Relaxed crystal structures

Mo2CoNiPt3 (P63/mmc), relaxed in r2SCAN:
{"group": "P6_3/mmc", "cell": {"a": 4.265, "c": 12.967}, "sites": [["Mo", "4f", "1/3", "2/3", 0.6558], ["Co", "2a", 0, 0, 0], ["Ni", "2c", "1/3", "2/3", 0.25], ["Pt", "2b", 0, 0, 0.25], ["Pt", "4f", "1/3", "2/3", 0.052]]}

Mo2CoNiPt3 (Cm), relaxed in r2SCAN:
{"group": "Cm", "cell": {"a": 8.472, "b": 3.88, "c": 6.057, "beta": 98.97}, "sites": [["Pt", "2a", 0, 0, 0], ["Co", "2a", 0.7163, 0, 0.1361], ["Mo", "2a", 0.4222, 0, 0.2842], ["Pt", "2a", 0.1401, 0, 0.4261], ["Pt", "2a", 0.856, 0, 0.5766], ["Mo", "2a", 0.573, 0, 0.7179], ["Ni", "2a", 0.2834, 0, 0.8619]]}

Mo2CoNiPt3 (I4mm), relaxed in r2SCAN:
{"group": "I4mm", "cell": {"a": 2.709, "c": 26.694}, "sites": [["Mo", "2a", 0, 0, 0], ["Mo", "2a", 0, 0, 0.1555], ["Co", "2a", 0, 0, 0.3008], ["Ni", "2a", 0, 0, 0.8557], ["Pt", "2a", 0, 0, 0.4264], ["Pt", "2a", 0, 0, 0.5777], ["Pt", "2a", 0, 0, 0.7299]]}

Mo2CoNiPt3 (Cmcm), relaxed in r2SCAN:
{"group": "Cmcm", "cell": {"a": 2.715, "b": 32.927, "c": 4.406}, "sites": [["Pt", "4c", 0, 0.9751, 0.25], ["Mo", "4c", 0, 0.5513, 0.25], ["Pt", "4c", 0, 0.1254, 0.25], ["Co", "4c", 0, 0.6975, 0.25], ["Ni", "4c", 0, 0.2571, 0.25], ["Pt", "4c", 0, 0.8249, 0.25], ["Mo", "4c", 0, 0.3996, 0.25]]}

Mo2CoNiPt3 (Imm2), relaxed in r2SCAN:
{"group": "Imm2", "cell": {"a": 2.7, "b": 3.934, "c": 18.648}, "sites": [["Pt", "2a", 0, 0, 0], ["Mo", "2a", 0, 0, 0.5742], ["Pt", "2a", 0, 0, 0.1479], ["Co", "2a", 0, 0, 0.7173], ["Ni", "2a", 0, 0, 0.2825], ["Pt", "2a", 0, 0, 0.852], ["Mo", "2a", 0, 0, 0.4241]]}

Mo2CoNiPt3 (Pmmn), relaxed in r2SCAN:
{"group": "Pmmn", "origin": 1, "cell": {"a": 2.739, "b": 13.85, "c": 25.749}, "sites": [["Pt", "2a", 0, 0, 0.039], ["Pt", "4e", 0, 0.1959, 0.039], ["Mo", "4e", 0, 0.3986, 0.0386], ["Pt", "2a", 0, 0, 0.8842], ["Pt", "4e", 0, 0.1967, 0.8841], ["Mo", "4e", 0, 0.3999, 0.8826], ["Pt", "2a", 0, 0, 0.1959], ["Pt", "4e", 0, 0.1961, 0.1942], ["Mo", "4e", 0, 0.3974, 0.1933], ["Pt", "2a", 0, 0, 0.7314], ["Pt", "4e", 0, 0.1958, 0.7291], ["Mo", "4e", 0, 0.3964, 0.7256], ["Pt", "2a", 0, 0, 0.3463], ["Pt", "4e", 0, 0.2058, 0.3504], ["Mo", "4e", 0, 0.4027, 0.3485], ["Ni", "2a", 0, 0, 0.5842], ["Ni", "4e", 0, 0.1855, 0.5803], ["Ni", "4e", 0, 0.3918, 0.5841], ["Co", "2a", 0, 0, 0.4631], ["Co", "4e", 0, 0.2034, 0.4723], ["Co", "4e", 0, 0.4071, 0.4797]]}

Mo2Pt3 (Immm), relaxed in r2SCAN:
{"group": "Immm", "cell": {"a": 2.738, "b": 13.822, "c": 4.008}, "sites": [["Pt", "2a", 0, 0, 0], ["Pt", "4g", 0, 0.1964, 0], ["Mo", "4g", 0, 0.3988, 0]]}

Mo2NiPt3 (Pmma), relaxed in r2SCAN:
{"group": "Pmma", "cell": {"a": 5.446, "b": 3.898, "c": 8.153}, "sites": [["Mo", "2a", 0, 0, 0], ["Mo", "2f", 0.25, 0.5, 0.4997], ["Ni", "2f", 0.25, 0.5, 0.1632], ["Pt", "2f", 0.25, 0.5, 0.8431], ["Pt", "4i", 0.0046, 0, 0.3312]]}

Mo2CoNiPt3 (C2/m), relaxed in r2SCAN:
{"group": "C2/m", "cell": {"a": 9.031, "b": 2.737, "c": 79.181, "beta": 94.18}, "sites": [["Pt", "4i", 0.1398, 0, 0.0086], ["Mo", "4i", 0.4178, 0, 0.0221], ["Ni", "4i", 0.7091, 0, 0.0373], ["Pt", "4i", 0.9869, 0, 0.0503], ["Mo", "4i", 0.2683, 0, 0.0656], ["Pt", "4i", 0.5532, 0, 0.0809], ["Pt", "4i", 0.8311, 0, 0.0971], ["Mo", "4i", 0.1084, 0, 0.1108], ["Ni", "4i", 0.4005, 0, 0.126], ["Pt", "4i", 0.6786, 0, 0.1391], ["Mo", "4i", 0.9596, 0, 0.1543], ["Pt", "4i", 0.2447, 0, 0.1696], ["Pt", "4i", 0.5226, 0, 0.1858], ["Mo", "4i", 0.7999, 0, 0.1995], ["Ni", "4i", 0.0922, 0, 0.2147], ["Pt", "4i", 0.3703, 0, 0.2278], ["Mo", "4i", 0.6512, 0, 0.243], ["Pt", "4i", 0.9363, 0, 0.2583], ["Pt", "4i", 0.2143, 0, 0.2745], ["Mo", "4i", 0.4916, 0, 0.2882], ["Ni", "4i", 0.7839, 0, 0.3033], ["Pt", "4i", 0.0621, 0, 0.3165], ["Mo", "4i", 0.343, 0, 0.3317], ["Pt", "4i", 0.6282, 0, 0.347], ["Pt", "4i", 0.906, 0, 0.3632], ["Mo", "4i", 0.1836, 0, 0.377], ["Ni", "4i", 0.4741, 0, 0.3919], ["Pt", "4i", 0.7525, 0, 0.4053], ["Mo", "4i", 0.0325, 0, 0.4203], ["Pt", "4i", 0.3182, 0, 0.4361], ["Co", "4i", 0.6029, 0, 0.4487], ["Co", "4i", 0.9228, 0, 0.4619], ["Co", "4i", 0.2257, 0, 0.4712], ["Co", "4i", 0.5411, 0, 0.4836], ["Co", "4i", 0.8436, 0, 0.4938]]}

Mo2CoNiPt3 (Cm), relaxed in r2SCAN:
{"group": "Cm", "cell": {"a": 8.971, "b": 2.707, "c": 8.13, "beta": 95.71}, "sites": [["Co", "2a", 0, 0, 0], ["Pt", "2a", 0.293, 0, 0.1546], ["Mo", "2a", 0.5721, 0, 0.286], ["Ni", "2a", 0.8622, 0, 0.4326], ["Pt", "2a", 0.143, 0, 0.5651], ["Mo", "2a", 0.4273, 0, 0.7135], ["Pt", "2a", 0.713, 0, 0.8644]]}

Mo2CoNiPt3 (P21/m), relaxed in r2SCAN:
{"group": "P2_1/m", "cell": {"a": 4.667, "b": 4.407, "c": 9.853, "beta": 104.19}, "sites": [["Pt", "2e", 0.4089, 0.25, 0.6348], ["Ni", "2e", 0.9692, 0.25, 0.7793], ["Mo", "2e", 0.547, 0.25, 0.9222], ["Pt", "2e", 0.1205, 0.25, 0.0703], ["Pt", "2e", 0.7034, 0.25, 0.2191], ["Mo", "2e", 0.2576, 0.25, 0.3568], ["Co", "2e", 0.8418, 0.25, 0.5046]]}

Mo2CoNiPt3 (C2/m), relaxed in r2SCAN:
{"group": "C2/m", "cell": {"a": 8.59, "b": 3.894, "c": 58.473, "beta": 91.77}, "sites": [["Pt", "4i", 0.1521, 0, 0.0075], ["Mo", "4i", 0.4485, 0, 0.0231], ["Ni", "4i", 0.7602, 0, 0.0368], ["Pt", "4i", 0.0583, 0, 0.0509], ["Mo", "4i", 0.3643, 0, 0.0648], ["Pt", "4i", 0.6709, 0, 0.081], ["Pt", "4i", 0.971, 0, 0.0963], ["Mo", "4i", 0.2676, 0, 0.1116], ["Ni", "4i", 0.5796, 0, 0.1254], ["Pt", "4i", 0.8777, 0, 0.1395], ["Mo", "4i", 0.1836, 0, 0.1534], ["Pt", "4i", 0.4902, 0, 0.1697], ["Pt", "4i", 0.7903, 0, 0.1849], ["Mo", "4i", 0.0869, 0, 0.2002], ["Ni", "4i", 0.3985, 0, 0.214], ["Pt", "4i", 0.6966, 0, 0.2281], ["Mo", "4i", 0.0025, 0, 0.2421], ["Pt", "4i", 0.3091, 0, 0.2582], ["Pt", "4i", 0.6093, 0, 0.2735], ["Mo", "4i", 0.9061, 0, 0.2887], ["Ni", "4i", 0.2173, 0, 0.3026], ["Pt", "4i", 0.5156, 0, 0.3166], ["Mo", "4i", 0.8213, 0, 0.3307], ["Pt", "4i", 0.1281, 0, 0.3468], ["Pt", "4i", 0.428, 0, 0.3622], ["Mo", "4i", 0.7255, 0, 0.377], ["Ni", "4i", 0.0351, 0, 0.3909], ["Pt", "4i", 0.3295, 0, 0.4055], ["Mo", "4i", 0.636, 0, 0.4194], ["Pt", "4i", 0.9435, 0, 0.4344], ["Co", "4i", 0.2399, 0, 0.4483], ["Co", "4i", 0.5214, 0, 0.4614], ["Co", "4i", 0.7999, 0, 0.4721], ["Co", "4i", 0.0809, 0, 0.4827], ["Co", "4i", 0.3594, 0, 0.4944]]}

Mo2NiPt3 (Cm), relaxed in r2SCAN:
{"group": "Cm", "cell": {"a": 8.629, "b": 3.879, "c": 5.458, "beta": 108.48}, "sites": [["Ni", "2a", 0, 0, 0], ["Pt", "2a", 0.3267, 0, 0.1592], ["Mo", "2a", 0.6607, 0, 0.3155], ["Pt", "2a", 0.001, 0, 0.4996], ["Pt", "2a", 0.3318, 0, 0.6717], ["Mo", "2a", 0.6592, 0, 0.8441]]}

Mo2NiPt3 (Cm), relaxed in r2SCAN:
{"group": "Cm", "cell": {"a": 9.033, "b": 2.736, "c": 7.744, "beta": 115.2}, "sites": [["Ni", "2a", 0, 0, 0], ["Pt", "2a", 0.3239, 0, 0.1481], ["Mo", "2a", 0.6576, 0, 0.3196], ["Pt", "2a", 0.9961, 0, 0.4926], ["Pt", "2a", 0.3302, 0, 0.6749], ["Mo", "2a", 0.6553, 0, 0.8294]]}

Mo2CoNiPt3 (C2/m), no spin, relaxed in r2SCAN:
{"group": "C2/m", "cell": {"a": 8.59, "b": 3.877, "c": 58.225, "beta": 91.76}, "sites": [["Pt", "4i", 0.152, 0, 0.0075], ["Mo", "4i", 0.4484, 0, 0.0232], ["Ni", "4i", 0.7605, 0, 0.037], ["Pt", "4i", 0.0586, 0, 0.0512], ["Mo", "4i", 0.3644, 0, 0.0653], ["Pt", "4i", 0.6712, 0, 0.0816], ["Pt", "4i", 0.9712, 0, 0.0969], ["Mo", "4i", 0.2678, 0, 0.1124], ["Ni", "4i", 0.5801, 0, 0.1262], ["Pt", "4i", 0.8784, 0, 0.1404], ["Mo", "4i", 0.184, 0, 0.1545], ["Pt", "4i", 0.4908, 0, 0.1708], ["Pt", "4i", 0.7908, 0, 0.1861], ["Mo", "4i", 0.0875, 0, 0.2015], ["Ni", "4i", 0.3993, 0, 0.2154], ["Pt", "4i", 0.6974, 0, 0.2296], ["Mo", "4i", 0.0029, 0, 0.2437], ["Pt", "4i", 0.3099, 0, 0.26], ["Pt", "4i", 0.61, 0, 0.2753], ["Mo", "4i", 0.9069, 0, 0.2905], ["Ni", "4i", 0.2181, 0, 0.3046], ["Pt", "4i", 0.5161, 0, 0.3187], ["Mo", "4i", 0.8216, 0, 0.3331], ["Pt", "4i", 0.1283, 0, 0.3491], ["Pt", "4i", 0.4285, 0, 0.3646], ["Mo", "4i", 0.7278, 0, 0.379], ["Ni", "4i", 0.0336, 0, 0.3937], ["Pt", "4i", 0.3286, 0, 0.4081], ["Mo", "4i", 0.6368, 0, 0.4227], ["Pt", "4i", 0.9352, 0, 0.4388], ["Co", "4i", 0.237, 0, 0.4505], ["Co", "4i", 0.553, 0, 0.4611], ["Co", "4i", 0.7909, 0, 0.4778], ["Co", "4i", 0.0872, 0, 0.4843], ["Co", "4i", 0.3805, 0, 0.4908]]}

Mo2CoNiPt3 (Cm), relaxed in r2SCAN:
{"group": "Cm", "cell": {"a": 8.594, "b": 3.892, "c": 64.314, "beta": 91.06}, "sites": [["Pt", "2a", 0.151, 0, 0.0069], ["Mo", "2a", 0.4449, 0, 0.0197], ["Ni", "2a", 0.7525, 0, 0.0324], ["Pt", "2a", 0.0453, 0, 0.0457], ["Mo", "2a", 0.3506, 0, 0.0584], ["Pt", "2a", 0.6563, 0, 0.0729], ["Pt", "2a", 0.9548, 0, 0.0868], ["Mo", "2a", 0.2506, 0, 0.1006], ["Ni", "2a", 0.5612, 0, 0.1133], ["Pt", "2a", 0.8582, 0, 0.1261], ["Mo", "2a", 0.1626, 0, 0.1388], ["Pt", "2a", 0.468, 0, 0.1535], ["Pt", "2a", 0.7668, 0, 0.1674], ["Mo", "2a", 0.0621, 0, 0.1812], ["Ni", "2a", 0.3726, 0, 0.1938], ["Pt", "2a", 0.6695, 0, 0.2066], ["Mo", "2a", 0.9742, 0, 0.2193], ["Pt", "2a", 0.2794, 0, 0.234], ["Pt", "2a", 0.5781, 0, 0.2479], ["Mo", "2a", 0.8735, 0, 0.2618], ["Ni", "2a", 0.184, 0, 0.2744], ["Pt", "2a", 0.481, 0, 0.2872], ["Mo", "2a", 0.7857, 0, 0.2998], ["Pt", "2a", 0.0909, 0, 0.3146], ["Pt", "2a", 0.3897, 0, 0.3284], ["Mo", "2a", 0.6849, 0, 0.3423], ["Ni", "2a", -0.0044, 0, 0.3549], ["Pt", "2a", 0.2926, 0, 0.3677], ["Mo", "2a", 0.5973, 0, 0.3803], ["Pt", "2a", 0.9025, 0, 0.3951], ["Pt", "2a", 0.2012, 0, 0.4089], ["Mo", "2a", 0.4964, 0, 0.4229], ["Ni", "2a", 0.8071, 0, 0.4354], ["Pt", "2a", 0.1041, 0, 0.4482], ["Mo", "2a", 0.4087, 0, 0.4609], ["Pt", "2a", 0.7139, 0, 0.4756], ["Pt", "2a", 0.0127, 0, 0.4895], ["Mo", "2a", 0.3079, 0, 0.5034], ["Ni", "2a", 0.6186, 0, 0.516], ["Pt", "2a", 0.9156, 0, 0.5288], ["Mo", "2a", 0.2202, 0, 0.5414], ["Pt", "2a", 0.5255, 0, 0.5562], ["Pt", "2a", 0.8242, 0, 0.57], ["Mo", "2a", 0.1195, 0, 0.5839], ["Ni", "2a", 0.4302, 0, 0.5965], ["Pt", "2a", 0.7271, 0, 0.6093], ["Mo", "2a", 0.0318, 0, 0.6219], ["Pt", "2a", 0.337, 0, 0.6367], ["Pt", "2a", 0.6358, 0, 0.6505], ["Mo", "2a", 0.931, 0, 0.6645], ["Ni", "2a", 0.2416, 0, 0.677], ["Pt", "2a", 0.5385, 0, 0.6898], ["Mo", "2a", 0.8431, 0, 0.7025], ["Pt", "2a", 0.1484, 0, 0.7172], ["Pt", "2a", 0.4472, 0, 0.7311], ["Mo", "2a", 0.7427, 0, 0.745], ["Ni", "2a", 0.0529, 0, 0.7576], ["Pt", "2a", 0.3498, 0, 0.7703], ["Mo", "2a", 0.6545, 0, 0.7831], ["Pt", "2a", 0.9598, 0, 0.7977], ["Pt", "2a", 0.2584, 0, 0.8117], ["Mo", "2a", 0.5546, 0, 0.8253], ["Ni", "2a", 0.8631, 0, 0.8379], ["Pt", "2a", 0.1565, 0, 0.8511], ["Mo", "2a", 0.4617, 0, 0.8638], ["Pt", "2a", 0.7678, 0, 0.8774], ["Co", "2a", 0.063, 0, 0.89], ["Co", "2a", 0.3427, 0, 0.9021], ["Co", "2a", 0.6206, 0, 0.9116], ["Co", "2a", 0.9002, 0, 0.9212], ["Co", "2a", 0.1761, 0, 0.9322], ["Co", "2a", 0.4583, 0, 0.9421], ["Co", "2a", 0.7395, 0, 0.9522], ["Co", "2a", 0.0154, 0, 0.9633], ["Co", "2a", 0.2954, 0, 0.9726], ["Co", "2a", 0.5727, 0, 0.9823], ["Co", "2a", 0.8507, 0, 0.9946]]}

Mo2CoNiPt3 (P21/m), relaxed in r2SCAN:
{"group": "P2_1/m", "cell": {"a": 4.762, "b": 4.387, "c": 18.707, "beta": 90.07}, "sites": [["Mo", "2e", 0.1529, 0.25, 0.2088], ["Mo", "2e", 0.1525, 0.25, 0.9263], ["Mo", "2e", 0.1546, 0.25, 0.6445], ["Mo", "2e", 0.1664, 0.25, 0.4988], ["Co", "2e", 0.1584, 0.25, 0.074], ["Co", "2e", 0.6888, 0.25, 0.8598], ["Ni", "2e", 0.1566, 0.25, 0.3518], ["Ni", "2e", 0.1556, 0.25, 0.7914], ["Pt", "2e", 0.6559, 0.25, 0.1411], ["Pt", "2e", 0.6665, 0.25, 0.4259], ["Pt", "2e", 0.6729, 0.25, 0.283], ["Pt", "2e", 0.6732, 0.25, 0.5754], ["Pt", "2e", 0.6733, 0.25, 0.998], ["Pt", "2e", 0.6765, 0.25, 0.7208]]}
